Relaxed structures from a DFT study of SiH2(NHtBu)2 adsorbed on chlorinated monoclinic HfO2(-111), with 2.3 terminal Cl and 6.9 bridging Cl per nm²

They can include metastable forms and reference structures, such as a clean host or a free molecule. Learned potentials proposed many of the starting structures, and made any amorphous part.

A slab (C8Cl24H22Hf36N2O60Si), relaxed in r2SCAN+rVV10 with the first 42 atoms held:
153
Lattice="11.8704 0 0 -4.9449 11.0328 0 0 0 35" pbc="T T F"
Cl 4.511 2.11 5
Cl -1.092 5.788 5.001
Cl 5.171 9.465 5
Cl -0.351 2.509 5.469
Cl 5.913 6.187 5.468
Cl 0.31 9.863 5.469
Cl 7.944 3.608 5.684
Cl 2.34 7.286 5.684
Cl -3.265 10.963 5.684
Cl 7.888 0.628 5.99
Cl 2.283 4.305 5.99
Cl -3.322 7.982 5.99
O 10.39 0.469 7.192
Hf 9.594 2.335 7.177
O 4.785 4.146 7.191
Hf 3.989 6.012 7.177
O -0.821 7.824 7.192
Hf -1.616 9.69 7.177
Hf 3.752 2.41 7.281
Hf -1.853 6.087 7.281
Hf 4.412 9.765 7.281
O 4.139 0.48 7.472
O -1.466 4.158 7.473
O 4.799 7.835 7.473
Hf 6.124 0.074 7.667
Hf 0.519 3.752 7.667
Hf 6.784 7.429 7.666
O 1.78 2.051 7.759
O 8.045 5.729 7.76
O 2.44 9.406 7.759
Hf 0.452 0.42 7.875
Hf 6.717 4.098 7.874
Hf 1.112 7.775 7.874
O 5.896 2.092 8.122
O 0.29 5.77 8.122
O 6.556 9.447 8.122
O -0.585 2.196 8.509
O 5.681 5.873 8.509
O 0.076 9.551 8.509
O 8.383 2.891 8.671
O 2.777 6.569 8.671
O -2.828 10.246 8.671
O 3.76 2.921 9.389
O -1.845 6.599 9.388
O 4.419 10.277 9.389
O 6.624 0.19 9.748
O 1.019 3.868 9.747
O 7.284 7.546 9.747
O 0.23 0.289 9.986
O 6.495 3.966 9.985
O 0.889 7.645 9.986
Hf 5.439 2.032 10.284
Hf -0.166 5.709 10.283
Hf 6.097 9.388 10.284
O 4.852 7.764 10.45
O 4.192 0.409 10.451
O -1.413 4.087 10.451
Hf -0.273 2.315 10.623
Hf 5.992 5.992 10.621
Hf 0.388 9.671 10.624
Hf 8.528 3.475 10.667
Hf 2.922 7.156 10.667
Hf -2.682 10.832 10.667
O 9.672 1.691 10.829
O 4.067 5.369 10.828
O -1.538 9.046 10.83
Hf 8.429 0.061 10.984
Hf 2.824 3.74 10.981
Hf -2.783 7.418 10.979
O 1.755 1.819 11.295
O 8.021 5.496 11.293
O 2.415 9.176 11.297
O 7.239 1.908 11.518
O 1.633 5.586 11.514
O -3.972 9.264 11.517
O 4.497 2.843 11.885
O -1.111 6.518 11.885
O 5.158 10.2 11.884
O -0.124 2.905 12.642
O 6.143 6.582 12.64
O 0.537 10.261 12.643
O 3.241 7.263 12.747
O 8.846 3.586 12.752
O -2.364 10.94 12.752
O 7.975 0.001 13.149
O 2.371 3.678 13.145
O -3.234 7.355 13.143
Hf 1.548 1.678 13.411
Hf 7.813 5.354 13.408
Hf 2.208 9.032 13.416
O 0.209 0.057 13.508
O 6.473 3.733 13.507
O 0.865 7.416 13.496
Hf 7.733 2.022 13.575
Hf 2.126 5.701 13.571
Hf -3.478 9.377 13.572
O 9.718 1.623 13.81
O 4.113 5.298 13.809
O -1.494 8.976 13.813
Hf 4.5 3.369 13.989
Hf -1.104 7.044 13.981
Hf 5.162 10.725 13.995
O 3.463 1.63 14.119
Hf -1.352 3.445 14.14
O -2.146 5.307 14.122
Hf 4.912 7.121 14.133
O 4.128 8.984 14.109
Hf -0.692 10.798 14.139
Cl 5.983 1.47 15.271
Cl 0.377 5.153 15.262
Cl 6.648 8.819 15.266
Cl 0.319 2.168 15.6
Cl 6.584 5.838 15.599
Cl 0.97 9.522 15.607
Cl 8.591 3.251 15.814
Cl 2.966 6.945 15.785
Cl -2.621 10.615 15.813
Cl 3.772 3.675 16.294
Cl -1.848 7.351 16.287
Cl 4.446 11.015 16.291
H 5.313 7.397 17.607
H -1.424 4.801 17.797
H 0.004 3.752 17.959
H 0.016 6.744 18.054
H 3.382 5.671 18.39
H 1.87 8.445 18.41
C -0.78 4.276 18.509
H 5.605 5.035 18.485
C 5.3 7.774 18.632
H 4.682 8.675 18.65
N 0.62 6.26 18.709
H 6.323 8.05 18.904
H -1.39 3.538 19.035
N 3.374 6.315 19.173
Si 1.922 7.229 19.279
C -0.15 5.27 19.486
C 5.613 5.449 19.498
H -1.926 6.509 19.611
C 4.736 6.698 19.571
H 6.647 5.683 19.76
H 1.583 4.027 19.876
H 5.241 4.683 20.18
C -1.255 5.969 20.285
C 0.786 4.524 20.432
H 1.783 7.695 20.686
H -1.849 5.25 20.854
H 0.226 3.773 20.992
H -0.823 6.688 20.984
C 4.723 7.232 21.002
H 4.145 8.155 21.079
H 1.249 5.203 21.151
H 5.742 7.447 21.33
H 4.284 6.497 21.679

A slab (C8Cl24H22Hf36N2O60Si), relaxed in r2SCAN+rVV10 with the first 42 atoms held:
153
Lattice="11.8704 0 0 -4.9449 11.0328 0 0 0 35" pbc="T T F"
Cl 4.511 2.11 5
Cl -1.092 5.788 5.001
Cl 5.171 9.465 5
Cl -0.351 2.509 5.469
Cl 5.913 6.187 5.468
Cl 0.31 9.863 5.469
Cl 7.944 3.608 5.684
Cl 2.34 7.286 5.684
Cl -3.265 10.963 5.684
Cl 7.888 0.628 5.99
Cl 2.283 4.305 5.99
Cl -3.322 7.982 5.99
O 10.39 0.469 7.192
Hf 9.594 2.335 7.177
O 4.785 4.146 7.191
Hf 3.989 6.012 7.177
O -0.821 7.824 7.192
Hf -1.616 9.69 7.177
Hf 3.752 2.41 7.281
Hf -1.853 6.087 7.281
Hf 4.412 9.765 7.281
O 4.139 0.48 7.472
O -1.466 4.158 7.473
O 4.799 7.835 7.473
Hf 6.124 0.074 7.667
Hf 0.519 3.752 7.667
Hf 6.784 7.429 7.666
O 1.78 2.051 7.759
O 8.045 5.729 7.76
O 2.44 9.406 7.759
Hf 0.452 0.42 7.875
Hf 6.717 4.098 7.874
Hf 1.112 7.775 7.874
O 5.896 2.092 8.122
O 0.29 5.77 8.122
O 6.556 9.447 8.122
O -0.585 2.196 8.509
O 5.681 5.873 8.509
O 0.076 9.551 8.509
O 8.383 2.891 8.671
O 2.777 6.569 8.671
O -2.828 10.246 8.671
O 3.76 2.921 9.388
O -1.845 6.599 9.389
O 4.419 10.277 9.387
O 6.624 0.191 9.747
O 1.019 3.869 9.747
O 7.283 7.544 9.747
O 0.228 0.289 9.985
O 6.495 3.967 9.985
O 0.889 7.645 9.986
Hf 5.44 2.031 10.28
Hf -0.167 5.711 10.285
Hf 6.099 9.386 10.282
O -1.413 4.087 10.449
O 4.851 7.764 10.45
O 4.192 0.41 10.45
Hf -0.273 2.314 10.623
Hf 5.992 5.993 10.622
Hf 0.386 9.673 10.626
Hf 8.528 3.478 10.666
Hf 2.921 7.155 10.667
Hf -2.683 10.832 10.668
O 9.672 1.692 10.831
O 4.066 5.369 10.828
O -1.537 9.046 10.829
Hf 8.43 0.06 10.98
Hf 2.819 3.741 10.978
Hf -2.781 7.417 10.981
O 1.755 1.819 11.293
O 8.021 5.498 11.294
O 2.412 9.177 11.297
O 7.239 1.91 11.513
O 1.632 5.587 11.518
O -3.971 9.263 11.511
O 4.496 2.843 11.882
O -1.108 6.519 11.885
O 5.154 10.194 11.88
O -0.123 2.905 12.642
O 6.145 6.587 12.64
O 8.85 3.589 12.75
O 0.531 10.263 12.651
O -2.362 10.941 12.749
O 3.237 7.264 12.752
O 7.975 0.004 13.146
O 2.372 3.676 13.138
O -3.231 7.356 13.145
Hf 1.548 1.673 13.412
Hf 7.814 5.359 13.41
Hf 2.204 9.035 13.414
O 0.203 0.057 13.494
O 6.476 3.742 13.493
O 0.868 7.413 13.515
Hf 7.733 2.026 13.564
Hf 2.128 5.697 13.573
Hf -3.477 9.378 13.57
O 9.715 1.623 13.813
O 4.114 5.3 13.8
O -1.49 8.977 13.813
Hf 4.501 3.366 13.967
Hf -1.106 7.046 13.995
Hf 5.161 10.725 13.988
O 3.465 1.627 14.121
Hf -1.352 3.444 14.138
O -2.145 5.307 14.125
Hf 4.91 7.123 14.132
O 4.12 8.987 14.116
Hf -0.695 10.796 14.158
Cl 5.987 1.498 15.258
Cl 0.38 5.144 15.269
Cl 6.643 8.802 15.252
Cl 0.317 2.167 15.599
Cl 6.566 5.827 15.607
Cl 0.996 9.542 15.611
Cl 8.597 3.252 15.821
Cl 2.987 6.941 15.811
Cl -2.671 10.605 15.779
Cl 3.704 3.695 16.253
Cl -1.806 7.352 16.296
Cl 4.5 11.014 16.299
H 4.584 0.541 17.455
H 7.271 0.923 18.081
H 2.745 2.192 18.076
H 5.597 2.803 18.133
H 0.052 1.394 18.639
H 0.584 3.083 18.575
N 2.729 1.493 18.808
Si 4.095 0.467 18.864
H 8.421 1.921 18.98
C 7.599 1.207 19.083
H 6.705 3.789 19.083
C 0.449 2.219 19.233
C 5.913 3.041 19.151
H -1.231 10.105 19.196
H 7.988 0.311 19.573
H 5.062 3.478 19.675
C 1.78 1.831 19.877
C 6.431 1.801 19.876
N 5.346 0.812 19.994
H -0.287 2.489 19.994
H 2.475 3.877 20.08
H -3.728 10.794 20.19
H 5.635 0.016 20.548
C 2.305 3.003 20.715
C 1.578 0.611 20.772
H 3.251 2.732 21.187
H 7.714 2.905 21.236
H 2.512 0.323 21.262
C 6.894 2.184 21.28
H 1.592 3.282 21.496
H 0.849 0.836 21.553
H 7.247 1.304 21.823
H 6.07 2.626 21.844

A slab (C8Cl24H22Hf36N2O60Si), relaxed in r2SCAN+rVV10 with the first 42 atoms held:
153
Lattice="11.8704 0 0 -4.9449 11.0328 0 0 0 35" pbc="T T F"
Cl 4.511 2.11 5
Cl -1.092 5.788 5.001
Cl 5.171 9.465 5
Cl -0.351 2.509 5.469
Cl 5.913 6.187 5.468
Cl 0.31 9.863 5.469
Cl 7.944 3.608 5.684
Cl 2.34 7.286 5.684
Cl -3.265 10.963 5.684
Cl 7.888 0.628 5.99
Cl 2.283 4.305 5.99
Cl -3.322 7.982 5.99
O 10.39 0.469 7.192
Hf 9.594 2.335 7.177
O 4.785 4.146 7.191
Hf 3.989 6.012 7.177
O -0.821 7.824 7.192
Hf -1.616 9.69 7.177
Hf 3.752 2.41 7.281
Hf -1.853 6.087 7.281
Hf 4.412 9.765 7.281
O 4.139 0.48 7.472
O -1.466 4.158 7.473
O 4.799 7.835 7.473
Hf 6.124 0.074 7.667
Hf 0.519 3.752 7.667
Hf 6.784 7.429 7.666
O 1.78 2.051 7.759
O 8.045 5.729 7.76
O 2.44 9.406 7.759
Hf 0.452 0.42 7.875
Hf 6.717 4.098 7.874
Hf 1.112 7.775 7.874
O 5.896 2.092 8.122
O 0.29 5.77 8.122
O 6.556 9.447 8.122
O -0.585 2.196 8.509
O 5.681 5.873 8.509
O 0.076 9.551 8.509
O 8.383 2.891 8.671
O 2.777 6.569 8.671
O -2.828 10.246 8.671
O 3.762 2.921 9.388
O -1.845 6.599 9.385
O 4.42 10.276 9.389
O 6.627 0.19 9.748
O 1.019 3.867 9.746
O 7.284 7.546 9.747
O 0.229 0.29 9.985
O 6.495 3.966 9.986
O 0.89 7.646 9.985
Hf 5.442 2.032 10.283
Hf -0.166 5.709 10.282
Hf 6.1 9.387 10.282
O 4.195 0.41 10.447
O -1.414 4.086 10.448
O 4.852 7.764 10.448
Hf -0.273 2.315 10.622
Hf 5.991 5.995 10.626
Hf 0.39 9.67 10.625
Hf 8.528 3.476 10.666
Hf 2.923 7.156 10.668
Hf -2.679 10.837 10.663
O 9.673 1.689 10.829
O 4.068 5.369 10.832
O -1.536 9.048 10.83
Hf 8.43 0.059 10.983
Hf 2.823 3.74 10.977
Hf -2.779 7.418 10.976
O 1.757 1.822 11.291
O 8.017 5.499 11.292
O 2.416 9.174 11.299
O 7.239 1.905 11.519
O 1.635 5.588 11.508
O -3.968 9.269 11.508
O 4.499 2.843 11.884
O -1.11 6.516 11.879
O 5.156 10.189 11.886
O -0.119 2.91 12.639
O 0.542 10.263 12.644
O 8.845 3.584 12.749
O 6.132 6.585 12.651
O -2.353 10.95 12.745
O 3.247 7.264 12.754
O 2.376 3.681 13.14
O -3.229 7.359 13.135
O 3.035 11.028 13.151
Hf 1.551 1.681 13.409
Hf 7.812 5.359 13.405
Hf 2.21 9.028 13.417
O 0.214 0.068 13.492
O 6.476 3.733 13.507
O 0.862 7.416 13.493
Hf 7.737 2.019 13.572
Hf 2.125 5.702 13.565
Hf -3.47 9.384 13.554
O 9.722 1.618 13.801
O 4.112 5.3 13.827
O -1.489 8.981 13.811
Hf 4.504 3.37 13.98
Hf -1.109 7.048 13.986
Hf 5.168 10.719 13.989
O 3.465 1.634 14.123
Hf -1.355 3.444 14.131
O -2.148 5.307 14.113
O 4.121 8.98 14.145
Hf -0.69 10.802 14.139
Hf 4.914 7.12 14.166
Cl 0.368 5.133 15.248
Cl 6.675 8.828 15.229
Cl 5.989 1.474 15.272
Cl 0.317 2.165 15.602
Cl 6.607 5.844 15.6
Cl 0.976 9.528 15.61
Cl 8.602 3.248 15.813
Cl 2.907 6.914 15.775
Cl -2.614 10.616 15.812
Cl 3.783 3.662 16.298
Cl -1.807 7.338 16.29
Cl 4.483 11.029 16.294
H 4.997 7.926 17.193
H 6.352 3.712 18.02
H 4.652 5.59 18.031
H 2.975 9.271 18.102
H 7.09 7.892 18.409
H 7.616 4.862 18.481
Si 5.621 7.661 18.518
N 5.179 6.027 18.778
C 6.831 4.207 18.868
H 2.784 7.678 18.866
C 2.761 8.757 19.042
H 4.187 3.605 19.345
H 8.863 0.167 19.412
H 1.751 9.021 19.361
H 7.295 3.44 19.494
C 5.797 5.021 19.656
N 5.125 8.82 19.664
C 3.77 9.159 20.118
C 4.701 4.091 20.177
H 5.847 9.31 20.172
C 3.699 10.669 20.341
H 7.288 6.373 20.481
H 2.708 10.965 20.69
H 5.121 3.313 20.818
H 3.964 4.657 20.75
C 6.48 5.722 20.827
H 4.427 10.98 21.096
H 3.487 7.34 21.254
H 5.766 6.327 21.388
C 3.447 8.418 21.42
H 6.916 4.982 21.5
H 2.45 8.677 21.786
H 4.173 8.672 22.196

A slab (C8Cl24H22Hf36N2O60Si), relaxed in r2SCAN+rVV10 with the first 42 atoms held:
153
Lattice="11.8704 0 0 -4.9449 11.0328 0 0 0 35" pbc="T T F"
Cl 4.511 2.11 5
Cl -1.092 5.788 5.001
Cl 5.171 9.465 5
Cl -0.351 2.509 5.469
Cl 5.913 6.187 5.468
Cl 0.31 9.863 5.469
Cl 7.944 3.608 5.684
Cl 2.34 7.286 5.684
Cl -3.265 10.963 5.684
Cl 7.888 0.628 5.99
Cl 2.283 4.305 5.99
Cl -3.322 7.982 5.99
O 10.39 0.469 7.192
Hf 9.594 2.335 7.177
O 4.785 4.146 7.191
Hf 3.989 6.012 7.177
O -0.821 7.824 7.192
Hf -1.616 9.69 7.177
Hf 3.752 2.41 7.281
Hf -1.853 6.087 7.281
Hf 4.412 9.765 7.281
O 4.139 0.48 7.472
O -1.466 4.158 7.473
O 4.799 7.835 7.473
Hf 6.124 0.074 7.667
Hf 0.519 3.752 7.667
Hf 6.784 7.429 7.666
O 1.78 2.051 7.759
O 8.045 5.729 7.76
O 2.44 9.406 7.759
Hf 0.452 0.42 7.875
Hf 6.717 4.098 7.874
Hf 1.112 7.775 7.874
O 5.896 2.092 8.122
O 0.29 5.77 8.122
O 6.556 9.447 8.122
O -0.585 2.196 8.509
O 5.681 5.873 8.509
O 0.076 9.551 8.509
O 8.383 2.891 8.671
O 2.777 6.569 8.671
O -2.828 10.246 8.671
O 3.761 2.921 9.388
O -1.845 6.599 9.389
O 4.42 10.277 9.388
O 6.625 0.191 9.748
O 1.02 3.868 9.747
O 7.285 7.545 9.747
O 0.23 0.29 9.986
O 6.496 3.967 9.986
O 0.89 7.644 9.986
Hf 5.441 2.032 10.282
Hf -0.166 5.71 10.283
Hf 6.099 9.388 10.283
O 4.193 0.41 10.448
O -1.412 4.087 10.45
O 4.853 7.764 10.45
Hf -0.272 2.315 10.623
Hf 5.993 5.993 10.623
Hf 0.387 9.671 10.623
Hf 8.529 3.478 10.667
Hf 2.923 7.155 10.666
Hf -2.682 10.834 10.666
O 9.673 1.692 10.83
O 4.068 5.368 10.829
O -1.537 9.047 10.828
Hf 8.43 0.062 10.981
Hf 2.824 3.739 10.98
Hf -2.781 7.417 10.98
O 1.755 1.821 11.295
O 8.022 5.498 11.295
O 2.415 9.175 11.294
O 7.24 1.91 11.518
O 1.635 5.585 11.515
O -3.97 9.264 11.513
O 4.498 2.841 11.884
O -1.108 6.519 11.884
O 5.157 10.197 11.883
O -0.121 2.908 12.642
O 6.144 6.582 12.642
O 0.536 10.262 12.642
O 3.242 7.263 12.749
O -2.362 10.944 12.748
O 8.848 3.588 12.752
O 7.976 0.003 13.145
O 2.374 3.678 13.144
O -3.233 7.356 13.146
Hf 1.547 1.678 13.415
Hf 7.816 5.357 13.413
Hf 2.206 9.034 13.41
O 0.207 0.06 13.5
O 6.476 3.738 13.509
O 0.87 7.41 13.501
Hf 7.735 2.024 13.572
Hf 2.13 5.7 13.57
Hf -3.478 9.38 13.569
O 9.718 1.624 13.81
O 4.115 5.3 13.808
O -1.492 8.975 13.805
Hf 4.503 3.368 13.982
Hf -1.101 7.047 13.986
Hf 5.161 10.725 13.991
O 3.462 1.631 14.127
Hf -1.35 3.444 14.139
O -2.14 5.309 14.124
Hf 4.913 7.123 14.135
O 4.121 8.986 14.113
Hf -0.695 10.799 14.14
Cl 5.985 1.466 15.263
Cl 0.387 5.142 15.264
Cl 6.639 8.825 15.254
Cl 0.314 2.165 15.606
Cl 6.587 5.851 15.608
Cl 0.969 9.516 15.597
Cl 8.593 3.257 15.814
Cl 2.986 6.941 15.809
Cl -2.634 10.604 15.793
Cl 3.792 3.693 16.284
Cl -1.786 7.345 16.299
Cl 4.447 11.018 16.29
H 6.712 0.033 17.827
H 7.988 8.56 17.834
H 4.432 1.952 17.962
H 6.663 2.543 18.058
H 1.951 1.484 18.225
H 7.118 10.02 18.345
H -1.687 9.664 18.559
N 4.416 1.247 18.687
C 7.526 9.064 18.686
C 1.539 10.954 18.888
H 6.698 8.444 19.042
H 0.951 10.043 19.021
C 6.508 2.407 19.133
Si 2.845 0.816 19.221
N -2.202 10.133 19.296
C 5.704 1.135 19.4
H -2.201 7.466 19.35
H 2.486 10.837 19.421
H 5.981 3.283 19.516
H 7.491 2.354 19.605
C -3.298 9.284 19.787
C -2.706 7.935 20.198
H 8.384 7.255 20.546
H 2.465 1.334 20.559
H -4.448 10.879 20.724
C 5.467 0.983 20.902
H -1.976 8.07 20.999
C -3.961 9.94 20.995
H 4.872 0.091 21.113
H 4.943 1.851 21.305
H 6.421 0.88 21.423
H 7.148 9.273 21.403
H -3.227 10.149 21.774

The free adsorbate (C8H22N2Si), relaxed in r2SCAN+rVV10:
33
C8H22N2Si
Si -0.388 1.188 -0.088
H -0.466 2.499 -0.802
H -0.497 1.471 1.369
C -3.53 -0.286 0.817
C -2.437 -0.826 -0.112
C -3.073 -1.658 -1.225
C -1.47 -1.694 0.689
N -1.698 0.285 -0.733
H -4.102 -1.098 1.272
H -3.089 0.315 1.615
H -4.225 0.347 0.26
H -2.304 -2.057 -1.888
H -3.646 -2.49 -0.811
H -3.754 -1.045 -1.821
H -2.011 -2.523 1.149
H -0.991 -1.122 1.486
H -0.687 -2.099 0.047
H -2.285 0.805 -1.37
C 3.228 -0.65 0.203
C 2.44 0.645 -0.005
C 3.081 1.46 -1.135
C 2.455 1.462 1.284
N 1.056 0.295 -0.345
H 2.792 -1.231 1.017
H 3.204 -1.261 -0.703
H 4.273 -0.44 0.44
H 3.074 0.889 -2.067
H 2.525 2.384 -1.301
H 4.118 1.715 -0.903
H 1.985 0.911 2.1
H 1.925 2.41 1.162
H 3.484 1.691 1.567
H 1.013 -0.29 -1.17
